Relaxed surfaces of Hf3Si7 (Cmcm)

Miller indices refer to the conventional cell with roughly a = 3.7 Å, b = 48.2 Å, c = 3.7 Å. A slab's termination, or an adsorbate's site, needn't be the most stable one. Unless it was free, the lattice is the bulk crystal's, which may come from another functional.

A (171) slab (30 Hf and 70 Si atoms), relaxed in r2SCAN:
100
Lattice="5.1826 0 0 1.2734 25.7097 0 0 0 26.9924" pbc="T T F"
Hf 1.944 17.154 7.724
Si 4.552 18.021 7.71
Si 4.59 11.605 7.969
Si 3.235 14.717 8.041
Si 5.872 14.697 8.022
Si 3.3 1.244 8.284
Si 2.097 4.352 8.313
Si 4.465 4.353 8.309
Si 3.206 9.794 8.515
Hf 1.973 12.322 8.53
Hf 0.633 9.116 8.704
Hf 0.691 2.046 8.832
Si 1.925 6.673 8.914
Si 3.171 25.167 8.887
Si 4.615 6.651 8.95
Hf 5.783 24.485 9.045
Si 3.207 19.095 9.288
Si 1.935 22.004 9.317
Si 4.543 22.014 9.336
Hf 5.809 19.579 9.81
Hf 4.573 16.312 9.944
Si 2.016 17.043 10.263
Si 0.691 13.865 10.397
Si 3.259 13.862 10.4
Si 2.008 10.637 10.549
Si 1.97 3.503 10.667
Si 4.578 3.497 10.659
Hf 4.56 11.42 10.828
Si 0.698 0.356 10.882
Hf 3.272 8.117 10.877
Hf 3.262 1.161 11.163
Si 0.678 8.825 11.276
Hf 3.253 23.582 11.296
Si 1.95 5.77 11.355
Si 4.611 5.759 11.357
Si 5.845 24.222 11.616
Si 1.951 21.138 11.726
Si 4.57 21.146 11.729
Si 5.847 17.968 11.943
Hf 3.274 18.713 12.165
Hf 1.968 15.372 12.397
Si 4.566 16.057 12.629
Si 0.679 12.929 12.825
Si 3.292 12.929 12.821
Si 4.571 9.837 13.02
Si 2.025 2.585 13.156
Si 4.545 2.588 13.181
Hf 1.981 10.504 13.244
Hf 0.71 7.167 13.378
Si 4.552 25.235 13.371
Hf 0.69 0.26 13.615
Si 3.304 7.902 13.622
Hf 5.875 22.633 13.748
Si 2.038 4.839 13.811
Si 4.558 4.842 13.836
Si 3.285 23.299 13.972
Si 1.995 20.208 14.167
Si 4.565 20.208 14.172
Si 3.291 17.08 14.364
Hf 5.888 17.765 14.596
Hf 4.582 14.424 14.827
Si 2.01 15.169 15.049
Si 0.723 11.999 15.266
Si 3.287 11.991 15.264
Si 2.011 8.915 15.376
Si 1.973 1.668 15.635
Si 4.633 1.657 15.637
Hf 4.603 9.554 15.697
Si 1.996 24.312 15.716
Hf 3.321 6.266 15.83
Si 0.702 7.071 16.111
Hf 4.584 25.02 16.115
Hf 3.296 21.717 16.164
Si 2.005 3.931 16.334
Si 4.613 3.924 16.325
Si 5.849 22.5 16.443
Si 1.983 19.271 16.596
Si 4.597 19.275 16.592
Si 5.84 16.094 16.729
Hf 3.283 16.825 17.048
Hf 2.048 13.558 17.182
Si 0.739 11.133 17.675
Si 3.313 11.122 17.657
Si 4.65 14.042 17.704
Hf 2.073 8.652 17.948
Si 1.968 0.776 18.042
Si 4.658 0.754 18.079
Si 4.686 7.969 18.105
Hf 0.71 5.381 18.16
Hf 2.041 24.021 18.288
Hf 5.884 20.815 18.462
Si 4.651 23.343 18.477
Si 2.118 3.074 18.683
Si 4.486 3.075 18.679
Si 3.283 6.183 18.708
Si 1.985 18.44 18.971
Si 4.621 18.42 18.952
Si 3.267 21.531 19.024
Si 3.304 15.116 19.282
Hf 5.912 15.983 19.268

A (010) slab (6 Hf and 14 Si atoms), relaxed in r2SCAN:
20
Lattice="3.6602 0 0 0 3.6692 0 0 0 36.7156" pbc="T T F"
Si 2.745 0 7.414
Si 0.915 1.835 7.413
Hf 0.915 0 9.619
Si 2.745 1.835 10.215
Si 0.915 1.835 11.827
Hf 2.745 0 12.617
Si 0.915 0 14.715
Si 2.745 1.835 14.713
Hf 0.915 1.835 16.823
Si 2.745 0 17.579
Si 0.915 0 19.137
Hf 2.745 1.835 19.893
Si 2.745 0 22
Si 0.915 1.835 22.003
Hf 0.915 0 24.099
Si 2.745 1.835 24.889
Si 0.915 1.835 26.5
Hf 2.745 0 27.096
Si 0.915 0 29.301
Si 2.745 1.835 29.303

A (061) slab (24 Hf and 56 Si atoms), relaxed in r2SCAN:
80
Lattice="3.6692 0 0 1.8346 26.4444 0 0 0 27.9276" pbc="T T F"
Si 3.67 5.82 7.488
Si 1.835 10.17 7.519
Si 3.669 24.136 7.819
Si 3.669 2.07 8.05
Si 1.835 15.98 8.103
Si 3.669 20.377 8.326
Hf 1.835 7.627 8.508
Si 1.834 12.262 8.693
Hf 1.835 4.154 8.836
Hf 1.835 25.919 8.878
Si 3.669 9.558 9.134
Hf 3.669 17.782 9.144
Hf 1.834 22.457 9.134
Hf 3.669 14.295 9.417
Si 1.834 1.449 9.59
Si 3.669 6.094 9.81
Si 1.834 19.753 9.878
Si 3.669 24.378 10.133
Si 3.668 11.646 10.241
Si 1.834 16.266 10.408
Si 3.669 3.903 10.781
Si 1.835 8.736 10.951
Si 3.669 22.2 11.085
Si 3.669 0.652 11.363
Si 1.834 14.125 11.403
Si 3.669 18.946 11.635
Hf 1.835 6.14 11.792
Si 1.834 10.835 12.003
Hf 1.835 24.414 12.108
Hf 1.835 2.568 12.247
Hf 3.669 16.261 12.381
Hf 1.835 20.856 12.536
Si 3.669 8.016 12.571
Hf 3.669 12.691 12.8
Si 3.669 26.346 12.982
Si 3.669 4.64 13.112
Si 1.834 18.195 13.265
Si 3.669 22.932 13.404
Si 3.669 10.102 13.64
Si 1.834 14.806 13.717
Si 3.669 2.519 14.211
Si 1.835 7.223 14.287
Si 3.669 20.838 14.524
Si 1.835 25.575 14.663
Si 1.834 12.686 14.815
Si 3.669 17.423 14.945
Hf 1.835 4.634 15.128
Si 1.834 9.31 15.356
Hf 1.835 22.914 15.392
Hf 1.835 1.065 15.547
Hf 3.669 14.758 15.68
Hf 1.835 19.356 15.82
Si 3.669 6.49 15.925
Hf 3.669 11.185 16.135
Si 3.669 24.824 16.293
Si 3.669 3.201 16.525
Si 1.835 16.674 16.565
Si 3.669 21.57 16.842
Si 3.669 8.589 16.977
Si 1.834 13.423 17.147
Si 3.669 1.059 17.52
Si 1.835 5.679 17.686
Si 3.669 19.392 17.794
Si 1.835 24.017 18.05
Si 1.834 11.232 18.118
Si 3.67 15.876 18.338
Hf 1.835 3.031 18.511
Si 1.834 7.767 18.794
Hf 1.835 21.313 18.794
Hf 3.669 25.988 18.784
Hf 3.669 13.172 19.092
Hf 1.835 17.851 19.05
Si 3.67 5.064 19.235
Hf 3.669 9.699 19.42
Si 3.669 23.393 19.602
Si 3.669 1.346 19.825
Si 1.835 15.256 19.878
Si 3.669 19.634 20.109
Si 3.669 7.155 20.409
Si 1.834 11.505 20.439

A (150) slab (18 Hf and 42 Si atoms), relaxed in r2SCAN with the first 25 atoms held:
60
Lattice="3.6602 0 0 0 25.7464 0 0 0 25.2666" pbc="T T F"
Hf 2.745 22.353 10.816
Si 2.745 6.658 10.91
Si 0.915 16.908 10.928
Hf 0.915 1.183 11.034
Si 0.915 11.43 11.054
Si 2.745 9.982 11.606
Si 0.915 14.721 11.763
Si 2.745 24.963 11.784
Si 0.915 3.991 11.927
Hf 0.915 19.451 11.922
Si 2.745 2.545 12.478
Hf 2.745 12.832 12.483
Si 0.915 7.319 12.621
Si 2.745 17.562 12.643
Si 0.915 22.301 12.799
Hf 2.745 5.354 13.371
Si 2.745 20.853 13.351
Si 2.745 15.374 13.477
Si 0.915 25.624 13.495
Hf 0.915 9.93 13.589
Hf 2.745 23.66 14.244
Si 2.745 7.966 14.338
Si 0.915 18.216 14.357
Hf 0.915 2.49 14.463
Si 0.915 12.737 14.482
Si 0.915 15.732 7.504
Si 0.915 9.955 7.553
Hf 0.915 25.629 7.841
Si 2.745 8.627 8.038
Si 0.915 2.647 8.32
Si 0.915 13.501 8.406
Si 2.745 23.73 8.448
Hf 0.915 18.139 8.652
Si 2.745 1.345 9.002
Hf 2.745 11.488 9.078
Si 2.745 16.239 9.141
Si 0.915 21.006 9.111
Si 0.915 6.085 9.309
Si 2.745 19.685 9.854
Hf 2.745 4.046 9.977
Si 2.745 14.039 9.996
Si 0.915 24.308 10.061
Hf 0.915 8.653 10.171
Si 2.745 11.284 15.042
Si 2.745 0.528 15.215
Si 0.915 16.033 15.28
Hf 0.915 20.768 15.319
Si 0.915 5.161 15.421
Hf 2.745 14.112 15.861
Si 2.745 18.747 15.968
Si 0.915 8.66 16.105
Si 2.745 3.842 16.153
Si 0.915 23.479 16.267
Hf 2.745 6.678 16.638
Si 0.915 1.093 16.827
Hf 0.915 11.21 16.914
Si 2.745 16.559 16.935
Si 2.745 22.174 16.953
Hf 2.745 24.94 17.431
Si 2.745 9.198 17.683

A (151) slab (30 Hf and 70 Si atoms), relaxed in r2SCAN:
100
Lattice="5.1826 0 0 -1.3115 24.9139 0 0 0 27.1304" pbc="T T F"
Si -0.606 14.687 7.279
Hf 1.951 15.41 7.82
Si 0.685 0.35 7.914
Si 3.25 0.3 7.922
Si 3.192 12.961 8.028
Si 3.278 22.12 7.991
Si 2.092 7.492 8.327
Si 4.467 7.497 8.325
Hf 0.618 12.278 8.265
Hf 0.658 22.918 8.465
Si 3.238 4.423 8.692
Si 4.617 9.843 8.748
Si 1.921 9.865 8.688
Si 1.896 20.367 8.734
Hf -0.676 19.685 8.924
Hf 0.662 5.235 9.077
Si 1.91 2.479 9.155
Si 3.257 17.247 9.372
Si 0.651 17.263 9.352
Hf 4.506 2.033 9.565
Si 1.983 14.003 9.973
Hf -0.638 14.809 10.131
Si 1.956 24.538 10.27
Si -0.636 24.555 10.26
Hf 3.272 11.511 10.488
Si 0.685 21.397 10.648
Si 1.975 6.895 10.754
Si 4.583 6.889 10.762
Si 0.668 12.247 10.843
Hf 3.249 22.179 10.864
Si 1.937 9.221 11.212
Si 4.593 9.213 11.235
Si 0.758 3.763 11.262
Hf 1.964 18.939 11.256
Hf 3.297 4.623 11.531
Si -0.632 19.644 11.518
Si 0.666 16.544 11.893
Si 3.27 16.539 11.888
Hf 1.985 1.354 11.99
Si 4.572 2.09 12.212
Si -0.637 13.443 12.457
Hf 1.955 14.144 12.647
Si -0.623 23.86 12.74
Si 1.971 23.86 12.733
Hf 0.69 10.824 13.092
Si 3.278 11.575 13.247
Si 3.259 20.794 13.178
Si 2.017 6.244 13.341
Si 4.543 6.255 13.353
Hf 0.666 21.503 13.362
Si 2.015 8.552 13.777
Si 4.541 8.563 13.79
Hf -0.603 18.218 13.769
Si 3.28 3.231 13.883
Hf 0.685 3.983 14.038
Si 1.987 18.927 13.952
Si 0.687 15.86 14.391
Si 3.275 15.86 14.398
Hf 4.603 0.662 14.484
Si 2.012 1.364 14.674
Si 1.986 12.717 14.919
Hf -0.61 13.453 15.14
Si -0.602 23.177 15.238
Si 1.976 23.181 15.243
Hf 3.26 10.184 15.6
Si 0.695 20.076 15.612
Si 1.965 5.594 15.895
Si 4.621 5.586 15.918
Si 0.617 11.043 15.869
Hf 3.282 20.781 15.875
Si 0.707 2.56 16.288
Hf 1.997 17.542 16.266
Si 1.974 7.918 16.368
Si 4.582 7.911 16.376
Si -0.622 18.324 16.482
Hf 3.286 3.296 16.643
Si 0.7 15.166 16.87
Si 3.29 15.183 16.86
Hf 2.013 -0.002 16.999
Si 4.575 0.804 17.157
Hf 2.052 12.774 17.565
Si -0.588 22.458 17.779
Si 1.989 22.474 17.759
Si -0.535 12.327 17.975
Hf 0.713 9.572 18.053
Hf 0.74 20.036 18.206
Si 4.637 4.941 18.443
Si 1.941 4.963 18.383
Si 3.32 10.383 18.439
Si 3.35 19.353 18.397
Hf -0.595 16.802 18.665
Si 2.091 7.31 18.805
Si 4.465 7.314 18.804
Hf 0.758 2.528 18.865
Si 3.366 1.846 19.102
Si 1.969 17.6 19.14
Si 0.69 14.457 19.216
Si 3.307 14.506 19.209
Hf 3.296 24.311 19.311
Si 1.981 0.12 19.851

A (131) slab (30 Hf and 70 Si atoms), relaxed in r2SCAN:
100
Lattice="5.1826 0 0 1.2861 24.3689 0 0 0 27.2417" pbc="T T F"
Si 4.539 5.516 7.543
Hf 1.918 4.706 7.746
Si 3.238 15.232 7.74
Si 1.926 22.555 7.657
Hf 4.507 21.73 7.847
Hf 5.816 14.39 7.904
Si 2.04 9.71 8.406
Si 4.408 9.732 8.43
Si 0.63 2.404 8.488
Si 3.232 2.397 8.517
Si 1.899 12.092 8.631
Si 4.542 12.105 8.574
Si 3.205 19.41 8.604
Si 5.823 19.409 8.604
Si 3.189 6.851 8.923
Si 5.773 23.933 9.002
Si 1.884 16.595 9.096
Hf 0.613 7.546 9.299
Hf 1.901 0.134 9.428
Hf 4.487 17.144 9.522
Hf 4.543 4.357 10.114
Hf 3.257 13.924 10.233
Hf 1.952 21.354 10.205
Si 1.974 5.114 10.267
Si 5.888 14.763 10.433
Si 4.578 22.133 10.358
Si 1.934 9.36 10.876
Si 4.572 9.36 10.896
Si 0.666 2.062 11.004
Si 3.23 2.055 11.013
Si 1.924 11.713 11.135
Si 4.575 11.709 11.135
Si 3.254 19.056 11.101
Si 5.809 19.052 11.101
Si 0.643 6.382 11.737
Hf 3.253 7.172 11.82
Si 3.237 23.366 11.835
Si 4.533 15.989 11.917
Hf 5.847 24.136 11.91
Hf 1.96 16.76 11.999
Hf 1.952 3.926 12.684
Si 4.552 4.635 12.785
Hf 5.842 13.478 12.83
Hf 4.539 20.916 12.77
Si 3.26 14.242 12.949
Si 1.955 21.629 12.872
Si 1.998 8.952 13.496
Si 4.539 8.954 13.487
Si 0.672 1.615 13.573
Si 3.278 1.629 13.58
Si 4.534 11.283 13.745
Si 3.254 18.607 13.661
Si 5.86 18.621 13.669
Si 1.994 11.282 13.755
Si 3.273 5.994 14.292
Hf 0.69 6.757 14.411
Si 5.864 22.976 14.369
Si 1.981 15.6 14.457
Hf 3.279 23.689 14.471
Hf 4.58 16.309 14.557
Hf 4.572 3.475 15.243
Si 1.999 4.246 15.325
Hf 1.971 20.468 15.332
Hf 3.279 13.063 15.421
Si 4.581 21.239 15.407
Si 5.889 13.854 15.505
Si 0.724 1.183 16.141
Si 3.278 1.18 16.141
Si 1.958 8.526 16.106
Si 4.608 8.523 16.107
Si 3.302 18.18 16.228
Si 5.866 18.174 16.237
Si 1.961 10.875 16.346
Si 4.598 10.875 16.365
Si 0.644 5.473 16.808
Si 3.24 22.472 16.884
Hf 3.275 6.311 17.009
Si 4.558 15.122 16.975
Hf 5.867 23.25 17.036
Hf 1.989 15.878 17.128
Hf 2.045 3.092 17.719
Hf 4.631 20.102 17.813
Hf 0.737 12.689 17.943
Si 4.648 3.641 18.146
Si 2.046 20.671 18.24
Si 3.343 13.385 18.319
Si 0.709 0.827 18.638
Si 3.328 0.825 18.638
Si 4.633 8.144 18.611
Si 1.991 8.131 18.668
Si 3.3 17.838 18.725
Si 2.124 10.503 18.812
Si 4.492 10.526 18.836
Si 5.902 17.832 18.753
Hf 0.716 5.845 19.338
Hf 3.312 22.874 19.394
Si 3.294 5.003 19.502
Hf 4.614 15.529 19.495
Si 5.892 22.05 19.584
Si 1.994 14.72 19.699

A (111) slab (24 Hf and 56 Si atoms), relaxed in r2SCAN:
80
Lattice="5.1826 0 0 -1.2988 24.0917 0 0 0 25.0069" pbc="T T F"
Si 0.624 16.07 7.473
Hf 3.221 15.297 7.71
Si 4.526 0.466 7.868
Si 1.958 6.398 8.136
Si 3.263 20.18 8.059
Si 0.665 20.318 8.07
Hf 1.934 1.225 8.215
Hf 4.525 5.59 8.429
Si 1.937 13.093 8.58
Si -0.548 10.672 8.659
Si 1.813 10.71 8.705
Si 4.477 13.068 8.658
Si -0.709 17.632 8.667
Si 1.887 22.922 8.929
Hf 1.884 18.115 9.05
Hf -0.704 22.307 9.223
Si 3.248 3.348 9.345
Si 0.647 3.368 9.35
Si 0.606 7.835 9.402
Hf 3.211 8.59 9.709
Hf 0.663 15.024 10.101
Si 3.291 15.869 10.226
Si 3.234 20.148 10.503
Si 0.638 20.158 10.508
Si 1.992 0.339 10.619
Hf 4.556 1.152 10.615
Hf 1.962 5.449 10.81
Si 4.573 6.241 10.912
Si 2.01 10.541 11.203
Si 4.523 10.543 11.162
Si -0.686 12.914 11.18
Si 1.999 12.908 11.162
Si 1.943 17.268 11.582
Hf -0.628 17.983 11.585
Hf 1.961 22.191 11.784
Si -0.647 22.902 11.834
Si 0.671 3.233 11.925
Si 3.253 3.237 11.923
Si 3.239 7.669 12.247
Hf 0.67 8.442 12.257
Hf 3.252 14.813 12.75
Si 0.683 15.587 12.76
Si 0.669 20.019 13.083
Si 3.251 20.022 13.082
Si 4.569 0.354 13.173
Hf 1.96 1.065 13.222
Hf 4.55 5.272 13.422
Si 1.979 5.988 13.425
Si 1.923 10.348 13.845
Si 4.608 10.342 13.827
Si -0.601 12.713 13.845
Si 1.912 12.715 13.803
Si -0.651 17.014 14.095
Hf 1.96 17.807 14.197
Hf -0.634 22.104 14.392
Si 1.93 22.917 14.388
Si 0.688 3.107 14.504
Si 3.284 3.098 14.499
Si 0.631 7.387 14.781
Hf 3.259 8.232 14.906
Hf 0.711 14.666 15.298
Si 3.316 15.421 15.605
Si 0.674 19.908 15.662
Si 3.274 19.888 15.657
Hf 4.626 0.948 15.783
Hf 2.038 5.141 15.957
Si 2.035 0.333 16.078
Si 4.631 5.623 16.34
Si 4.628 10.188 16.349
Si 2.109 12.545 16.302
Si 4.47 12.583 16.347
Si 1.985 10.163 16.427
Hf -0.603 17.665 16.578
Hf 1.988 22.03 16.792
Si 3.257 2.938 16.937
Si 0.659 3.075 16.948
Si 1.963 16.857 16.87
Si -0.604 22.789 17.139
Hf 0.701 7.959 17.297
Si 3.298 7.186 17.533

A (170) slab (24 Hf and 56 Si atoms), relaxed in r2SCAN with the first 30 atoms held:
80
Lattice="3.6602 0 0 0 27.27 0 0 0 27.7737" pbc="T T F"
Hf 0.915 14.559 11.64
Hf 2.745 9.991 11.998
Hf 0.915 25.522 12.026
Si 0.915 17.456 12.173
Si 0.915 1.19 12.537
Si 0.915 20.81 12.462
Si 2.745 12.704 12.629
Si 0.915 4.575 12.81
Si 2.745 16.089 12.903
Si 2.745 23.739 12.978
Si 2.745 27.093 13.267
Hf 0.915 7.288 13.441
Hf 2.745 19.027 13.414
Hf 2.745 2.72 13.8
Si 0.915 10.186 13.974
Si 2.745 21.674 14.08
Si 0.915 13.575 14.244
Si 2.745 5.432 14.432
Si 0.915 24.603 14.596
Si 2.745 8.821 14.703
Hf 0.915 16.287 14.876
Hf 2.745 11.719 15.235
Hf 0.915 27.25 15.263
Si 0.915 19.184 15.409
Si 0.915 22.538 15.699
Si 0.915 2.918 15.774
Si 2.745 14.432 15.866
Si 0.915 6.303 16.047
Si 2.745 17.817 16.139
Si 2.745 25.467 16.215
Si 0.915 6.299 7.54
Si 2.745 17.786 7.546
Si 0.915 10.24 7.834
Si 2.745 2.505 7.987
Si 0.915 21.277 8.09
Si 2.745 4.957 8.175
Hf 0.915 12.846 8.614
Si 0.915 15.81 8.605
Hf 2.745 8.185 8.735
Si 0.915 18.956 8.771
Hf 0.915 23.766 8.961
Si 0.915 26.673 9.037
Si 2.745 10.922 9.334
Si 2.745 14.539 9.549
Si 0.915 2.918 9.583
Si 2.745 21.944 9.678
Si 2.745 25.493 9.944
Hf 2.745 17.286 10.212
Hf 0.915 5.623 10.291
Hf 2.745 1.029 10.514
Si 0.915 8.546 10.655
Si 2.745 19.921 10.839
Si 0.915 11.846 11.06
Si 2.745 3.757 11.241
Si 2.745 7.185 11.428
Si 0.915 22.894 11.398
Si 2.745 1.546 16.55
Hf 0.915 9.028 16.636
Hf 2.745 20.766 16.663
Hf 2.745 4.445 17.056
Si 0.915 11.864 17.223
Si 2.745 23.433 17.377
Si 0.915 15.307 17.567
Si 2.745 7.218 17.673
Si 2.745 10.475 17.981
Si 0.915 26.366 17.995
Hf 0.915 18.02 18.096
Hf 2.745 13.394 18.404
Hf 0.915 1.839 18.495
Si 0.915 20.823 18.706
Si 0.915 24.198 18.995
Si 0.915 4.626 19.075
Si 2.745 16.011 19.071
Si 0.915 8.118 19.298
Si 2.745 27.228 19.344
Si 2.745 19.62 19.564
Hf 2.745 22.42 19.727
Hf 0.915 10.802 19.772
Si 2.745 3.447 19.966
Hf 2.745 6.238 20.064

A (150) slab (18 Hf and 42 Si atoms), relaxed in r2SCAN with the first 25 atoms held:
60
Lattice="3.6602 0 0 0 25.7464 0 0 0 25.1792" pbc="T T F"
Hf 2.745 21.046 10.71
Si 2.745 5.351 10.804
Si 0.915 15.601 10.822
Si 0.915 10.123 10.948
Hf 0.915 25.622 10.928
Si 2.745 8.674 11.5
Si 0.915 13.413 11.657
Si 2.745 23.656 11.678
Si 0.915 2.684 11.821
Hf 0.915 18.143 11.816
Si 2.745 1.238 12.372
Hf 2.745 11.525 12.377
Si 0.915 6.012 12.515
Si 2.745 16.255 12.537
Si 0.915 20.994 12.693
Si 2.745 19.546 13.245
Hf 2.745 4.046 13.265
Si 2.745 14.067 13.371
Si 0.915 24.317 13.389
Hf 0.915 8.623 13.483
Hf 2.745 22.353 14.138
Si 2.745 6.658 14.232
Si 0.915 16.908 14.251
Hf 0.915 1.183 14.357
Si 0.915 11.43 14.376
Si 0.915 8.536 7.464
Hf 0.915 24.326 7.734
Si 2.745 7.174 7.917
Si 0.915 1.344 8.212
Si 0.915 12.01 8.341
Si 2.745 22.44 8.339
Hf 0.915 16.896 8.599
Si 2.745 0.043 8.896
Hf 2.745 10.058 8.976
Si 0.915 19.689 9.048
Si 2.745 15.029 9.092
Si 0.915 4.792 9.186
Si 2.745 12.734 9.769
Si 2.745 18.379 9.776
Hf 2.745 2.739 9.864
Si 0.915 23.002 9.951
Hf 0.915 7.348 10.087
Si 2.745 9.978 14.948
Si 2.745 24.958 15.113
Si 0.915 14.772 15.206
Hf 0.915 19.449 15.192
Si 0.915 3.848 15.318
Hf 2.745 12.835 15.754
Si 2.745 2.528 16.05
Si 0.915 7.35 15.997
Si 0.915 22.067 16.179
Si 2.745 17.638 16.443
Hf 2.745 5.367 16.527
Si 0.915 25.492 16.717
Hf 0.915 9.898 16.816
Si 2.745 15.254 16.853
Si 2.745 20.681 16.968
Hf 2.745 23.548 17.3
Si 2.745 7.887 17.574
Si 0.915 18.667 17.807

A (130) slab (18 Hf and 42 Si atoms), relaxed in r2SCAN with the first 22 atoms held:
60
Lattice="3.6602 0 0 0 24.6784 0 0 0 25.4392" pbc="T T F"
Si 2.745 12.221 10.786
Si 0.915 19.175 11.077
Si 0.915 1.982 11.246
Si 0.915 9.47 11.415
Si 2.745 17.664 11.422
Si 2.745 0.473 11.591
Si 2.745 7.959 11.761
Si 0.915 14.912 12.052
Si 0.915 22.369 12.228
Si 0.915 5.181 12.396
Si 0.915 12.63 12.574
Hf 2.745 20.32 12.697
Hf 2.745 3.13 12.865
Hf 2.745 10.66 13.025
Hf 0.915 17.292 13.389
Hf 0.915 0.143 13.549
Hf 0.915 7.632 13.718
Si 2.745 15.322 13.84
Si 2.745 22.77 14.018
Si 2.745 5.583 14.186
Si 2.745 13.039 14.362
Si 0.915 19.993 14.654
Si 0.915 18.178 7.468
Si 0.915 0.966 7.603
Si 0.915 8.535 7.722
Si 2.745 16.794 7.664
Si 2.745 24.249 7.855
Si 2.745 7.169 8.034
Si 0.915 14.121 8.409
Si 0.915 21.598 8.766
Si 0.915 4.398 8.935
Si 0.915 11.841 9.134
Hf 2.745 19.484 9.142
Hf 2.745 2.284 9.302
Hf 2.745 9.808 9.495
Hf 0.915 16.495 9.822
Si 2.745 14.466 10.031
Hf 0.915 24.022 9.993
Hf 0.915 6.841 10.138
Si 2.745 21.94 10.388
Si 2.745 4.749 10.551
Si 0.915 2.78 14.835
Si 0.915 10.279 15.01
Si 2.745 18.491 14.999
Si 2.745 1.276 15.177
Si 2.745 8.763 15.355
Si 0.915 15.766 15.711
Si 0.915 23.19 15.865
Si 0.915 6.009 16.046
Si 0.915 13.462 16.235
Hf 2.745 21.136 16.243
Hf 2.745 3.948 16.396
Hf 2.745 11.492 16.551
Hf 0.915 18.126 16.856
Hf 0.915 0.924 17.024
Hf 0.915 8.424 17.199
Si 2.745 16.165 17.415
Si 2.745 23.552 17.498
Si 2.745 6.357 17.677
Si 2.745 13.789 17.938

A (130) slab (18 Hf and 42 Si atoms), relaxed in r2SCAN:
60
Lattice="3.6602 0 0 0 24.6784 0 0 0 25.3656" pbc="T T F"
Hf 0.915 17.364 7.736
Hf 0.915 0.118 7.943
Si 2.745 15.45 7.997
Hf 0.915 7.643 8.084
Si 2.745 13.05 8.35
Si 2.745 22.831 8.284
Si 2.745 5.673 8.407
Si 0.915 20.052 8.582
Si 0.915 2.838 8.718
Si 0.915 10.363 8.819
Si 2.745 18.636 9.12
Si 2.745 1.438 9.256
Si 2.745 8.973 9.405
Si 0.915 15.739 9.721
Si 0.915 23.165 9.949
Si 0.915 13.402 9.977
Si 0.915 5.992 10.069
Hf 2.745 21.113 10.432
Hf 2.745 3.926 10.546
Hf 2.745 11.488 10.648
Hf 0.915 18.126 11.113
Hf 0.915 0.985 11.253
Hf 0.915 8.48 11.386
Si 2.745 16.18 11.64
Si 2.745 23.599 11.78
Si 2.745 6.419 11.903
Si 2.745 13.857 12.026
Si 0.915 20.784 12.376
Si 0.915 3.616 12.5
Si 0.915 11.126 12.613
Si 2.745 19.28 12.753
Si 2.745 2.112 12.865
Si 2.745 9.622 12.99
Si 0.915 16.549 13.34
Si 0.915 23.987 13.463
Si 0.915 6.807 13.586
Si 0.915 14.226 13.726
Hf 2.745 21.927 13.98
Hf 2.745 4.743 14.113
Hf 2.745 12.28 14.252
Hf 0.915 18.919 14.717
Hf 0.915 1.802 14.819
Hf 0.915 9.294 14.933
Si 2.745 24.415 15.297
Si 2.745 7.241 15.417
Si 2.745 17.004 15.388
Si 2.745 14.668 15.645
Si 0.915 21.433 15.961
Si 0.915 4.29 16.11
Si 0.915 11.77 16.245
Si 2.745 20.044 16.547
Si 2.745 2.89 16.648
Si 2.745 10.354 16.784
Si 0.915 0.056 16.959
Si 0.915 17.357 17.016
Si 0.915 7.575 17.081
Hf 2.745 22.764 17.282
Hf 2.745 5.61 17.422
Si 0.915 14.957 17.368
Hf 2.745 13.043 17.63

A (110) slab (18 Hf and 42 Si atoms), relaxed in r2SCAN with the first 22 atoms held:
60
Lattice="3.6602 0 0 0 24.1267 0 0 0 25.761" pbc="T T F"
Si 2.745 11.384 10.944
Si 0.915 8.57 11.159
Si 2.745 7.025 11.276
Si 0.915 4.184 11.493
Hf 2.745 2.086 11.653
Hf 0.915 23.157 11.886
Si 2.745 21.059 12.046
Si 0.915 18.218 12.263
Si 2.745 16.673 12.381
Si 0.915 13.858 12.595
Si 0.915 11.524 12.773
Hf 2.745 9.508 12.927
Hf 0.915 6.411 13.163
Si 2.745 4.315 13.323
Si 0.915 1.469 13.54
Si 2.745 24.052 13.658
Si 0.915 21.206 13.875
Hf 2.745 19.11 14.035
Hf 0.915 16.013 14.271
Si 2.745 13.998 14.424
Si 2.745 11.663 14.602
Si 0.915 8.849 14.817
Si 0.915 8.21 7.337
Si 2.745 6.823 7.497
Si 0.915 3.823 7.969
Hf 2.745 1.759 8.116
Hf 0.915 22.955 8.332
Si 0.915 17.892 8.484
Si 2.745 20.903 8.505
Si 2.745 16.481 8.558
Si 0.915 13.588 8.901
Hf 2.745 9.18 9.322
Si 0.915 11.238 9.258
Hf 0.915 6.147 9.49
Si 2.745 4.017 9.61
Si 0.915 1.205 9.898
Si 2.745 23.77 10.016
Si 0.915 20.95 10.159
Hf 2.745 18.835 10.366
Si 2.745 13.721 10.555
Hf 0.915 15.764 10.59
Si 2.745 7.303 14.939
Si 0.915 4.48 15.212
Hf 2.745 2.351 15.332
Hf 0.915 23.453 15.569
Si 2.745 21.327 15.769
Si 0.915 18.492 15.915
Si 2.745 16.94 16.033
Si 0.915 14.16 16.346
Hf 2.745 9.804 16.533
Si 0.915 11.8 16.51
Hf 0.915 6.711 16.717
Si 2.745 4.662 16.866
Si 0.915 1.706 17.361
Si 0.915 21.366 17.411
Si 2.745 0.285 17.464
Hf 2.745 19.316 17.604
Hf 0.915 16.353 17.82
Si 2.745 14.313 18.072
Si 2.745 11.885 18.241
